Relaxed structures from a DFT study of the gas-phase abstraction MoI4 + H → MoI3 + HI

They can include metastable forms and fragments. Learned potentials proposed many of the starting structures.

A free molecule (3 I and 1 Mo atoms, quartet), relaxed in ωB97X-D3(BJ):
4
pbc="F F F"
Mo 0.001 0.001 0.001
I 1.976 0.944 -1.303
I 0.199 -2.265 1.151
I -2.176 1.319 0.151

The products' complex (1 H, 4 I and 1 Mo atoms, quartet), relaxed in ωB97X-D3(BJ):
6
pbc="F F F"
Mo 0.211 0.565 -0.371
I 0.781 2.1 -2.354
I -2.349 0.282 -0.458
I 1.282 1.659 1.717
I 0.474 -1.769 1.155
H -0.399 -2.836 0.31
